Relaxed surfaces of Fe3GaGe2 (P6/mmm)

Miller indices refer to the conventional cell with roughly a = 5.0 Å, c = 4.0 Å. A slab's termination, or an adsorbate's site, needn't be the most stable one. Unless it was free, the lattice is the bulk crystal's, which may come from another functional.

A (0001) slab (12 Fe, 4 Ga and 8 Ge atoms, net moment 1.1 μB), relaxed in r2SCAN with the first 12 atoms held:
24
Lattice="4.9856 0 0 -2.4928 4.3176 0 0 0 28.3146" pbc="T T F"
Ge 2.493 1.439 11.12
Ge 0 2.878 11.12
Ga 0 0 13.145
Fe 2.493 0 13.145
Fe -1.246 2.159 13.145
Fe 1.246 2.159 13.145
Ge 2.493 1.439 15.17
Ge 0 2.878 15.17
Ga 0 0 17.195
Fe 2.493 0 17.195
Fe -1.246 2.159 17.195
Fe 1.246 2.159 17.195
Ge 2.493 1.439 7.005
Ge 0 2.878 7.005
Ga 0 0 8.976
Fe 2.493 0 9.1
Fe -1.246 2.159 9.1
Fe 1.246 2.159 9.1
Ge 2.493 1.439 19.211
Ge 0 2.878 19.211
Fe 2.493 0 21.222
Fe -1.246 2.159 21.222
Fe 1.246 2.159 21.222
Ga 0 0 21.615

A (0001) slab (24 Fe, 8 Ga and 16 Ge atoms), relaxed in r2SCAN:
48
Lattice="4.9856 0 0 0 8.6352 0 0 0 30.3395" pbc="T T F"
Ge 0 5.747 7.075
Ge 2.493 7.206 7.075
Ga 0 0.009 8.828
Ga 2.493 4.309 8.828
Fe 1.246 2.159 9.083
Fe 3.739 2.159 9.083
Fe 0 4.326 9.09
Fe 1.246 6.476 9.145
Fe 3.739 6.476 9.145
Fe 2.493 8.627 9.09
Ge 2.493 1.432 11.1
Ge 0 2.886 11.1
Ge 0 5.738 11.131
Ge 2.493 7.214 11.131
Fe 2.493 0.001 13.145
Fe 1.246 2.159 13.131
Fe 3.739 2.159 13.131
Fe 0 4.316 13.145
Ga 2.493 4.321 13.125
Ga 0 8.632 13.125
Fe 1.246 6.476 13.162
Fe 3.739 6.476 13.162
Ge 2.493 1.432 15.168
Ge 0 2.885 15.168
Ge 0 5.749 15.172
Ge 2.493 7.204 15.172
Ga 0 0.003 17.215
Fe 1.246 2.159 17.178
Fe 3.739 2.159 17.178
Fe 0 4.319 17.195
Ga 2.493 4.315 17.215
Fe 1.246 6.476 17.209
Fe 3.739 6.476 17.209
Fe 2.493 8.634 17.195
Ge 2.493 1.421 19.209
Ge 0 2.897 19.209
Ge 0 5.749 19.239
Ge 2.493 7.204 19.239
Fe 1.246 2.159 21.195
Fe 3.739 2.159 21.195
Fe 2.493 0.009 21.25
Fe 0 4.309 21.25
Fe 1.246 6.476 21.256
Fe 3.739 6.476 21.256
Ga 2.493 4.327 21.512
Ga 0 8.626 21.512
Ge 2.493 1.428 23.264
Ge 0 2.889 23.264

A (10-10) slab (18 Fe, 6 Ga and 12 Ge atoms), relaxed in r2SCAN:
36
Lattice="4.9856 0 0 0 8.0997 0 0 0 27.0929" pbc="T T F"
Ga 0 4.05 6.994
Fe 2.493 4.05 7.181
Ge 2.493 1.998 8.435
Ge 2.493 6.102 8.435
Fe 1.265 0 9.248
Fe 3.721 0 9.248
Fe 1.26 4.05 9.232
Fe 3.725 4.05 9.232
Ge 0 2.03 9.845
Ge 0 6.069 9.845
Fe 0 0 11.358
Ga 2.493 0 11.418
Fe 0 4.05 11.38
Ga 2.493 4.05 11.378
Ge 0 2.024 12.819
Ge 0 6.075 12.819
Fe 1.253 4.05 13.537
Fe 3.733 4.05 13.537
Fe 1.24 0 13.556
Fe 3.746 0 13.556
Ge 2.493 2.026 14.273
Ge 2.493 6.074 14.273
Ga 0 0 15.714
Fe 2.493 0 15.712
Ga 0 4.05 15.674
Fe 2.493 4.05 15.735
Ge 2.493 2.02 17.247
Ge 2.493 6.08 17.247
Fe 1.228 4.05 17.845
Fe 3.758 4.05 17.845
Fe 1.233 0 17.86
Fe 3.753 0 17.86
Ge 0 2.052 18.658
Ge 0 6.048 18.658
Fe 0 0 19.911
Ga 2.493 0 20.099

A (20-21) slab (18 Fe, 6 Ga and 12 Ge atoms), relaxed in r2SCAN:
36
Lattice="4.9856 0 0 2.4928 9.1787 0 0 0 24.3003" pbc="T T F"
Ge 2.493 5.956 7.043
Ga 4.986 3.587 7.249
Fe 2.493 3.581 7.407
Fe 3.714 8.1 7.392
Fe 6.257 8.1 7.392
Ge 2.493 1.136 7.528
Ge 4.986 0.477 8.903
Fe 1.252 2.57 9.254
Fe 3.734 2.57 9.254
Ga 4.986 7.066 9.28
Fe 2.493 7.179 9.295
Ge 2.493 4.709 9.599
Ge 4.986 4.014 10.869
Ga 2.493 1.531 11.156
Fe 4.986 1.555 11.165
Fe 3.738 6.122 11.224
Fe 6.233 6.122 11.224
Ge 2.493 8.255 11.521
Ge 4.986 7.583 12.779
Fe 1.247 0.537 13.076
Fe 3.738 0.537 13.076
Ga 2.493 5.129 13.144
Fe 4.986 5.104 13.135
Ge 4.986 2.645 13.431
Ge 2.493 1.95 14.702
Fe 1.252 4.09 15.046
Fe 3.734 4.09 15.046
Fe 4.986 8.659 15.005
Ga 2.493 8.773 15.02
Ge 4.986 6.182 15.397
Ge 2.493 5.523 16.773
Fe 2.493 3.078 16.893
Fe 3.764 7.738 16.908
Fe 6.207 7.738 16.908
Ga 4.986 3.073 17.051
Ge 2.493 0.703 17.258

A (11-21) slab (30 Fe, 10 Ga and 20 Ge atoms), relaxed in r2SCAN:
60
Lattice="8.6352 0 0 0 9.5111 0 0 0 24.7543" pbc="T T F"
Ga 4.318 8.747 7.562
Ge 1.955 0.579 7.676
Ge 6.68 0.579 7.676
Ge 2.699 5.246 8.016
Ge 5.936 5.246 8.016
Fe 2.207 2.882 8.136
Fe 6.429 2.882 8.136
Fe 2.123 7.634 8.224
Fe 6.512 7.634 8.224
Fe 0 9.089 8.715
Fe 0 2.113 9.014
Ga 0 6.601 8.991
Ga 4.318 2.178 9.138
Fe 4.318 6.814 9.111
Fe 2.163 1.491 10.179
Fe 6.472 1.491 10.179
Ge 1.411 3.879 10.202
Ge 7.225 3.879 10.202
Fe 2.143 6.275 10.247
Fe 6.492 6.275 10.247
Ge 2.887 8.619 10.312
Ge 5.748 8.619 10.312
Ga 0 0.694 11.172
Ga 4.318 5.535 11.247
Fe 0 5.576 11.333
Fe 4.318 0.848 11.351
Fe 2.149 0.206 12.382
Fe 6.486 0.206 12.382
Ge 2.825 2.558 12.374
Ge 5.81 2.558 12.374
Fe 2.149 4.91 12.364
Fe 6.486 4.91 12.364
Ge 1.412 7.314 12.373
Ge 7.223 7.314 12.373
Fe 4.318 4.268 13.395
Fe 0 9.051 13.414
Ga 4.318 9.092 13.5
Ga 0 4.422 13.574
Ge 2.887 6.008 14.435
Ge 5.748 6.008 14.435
Ge 1.411 1.237 14.545
Ge 7.224 1.237 14.545
Fe 2.143 8.353 14.5
Fe 6.492 8.353 14.5
Fe 2.163 3.625 14.569
Fe 6.472 3.625 14.569
Ga 4.318 2.937 15.609
Fe 4.318 7.813 15.636
Fe 0 3.002 15.733
Ga 0 8.025 15.755
Fe 0 5.537 16.032
Fe 2.123 6.992 16.523
Fe 6.512 6.992 16.523
Fe 2.206 2.234 16.611
Fe 6.429 2.234 16.611
Ge 2.699 9.381 16.73
Ge 5.936 9.381 16.73
Ge 1.955 4.537 17.072
Ge 6.68 4.537 17.072
Ga 4.318 5.88 17.183
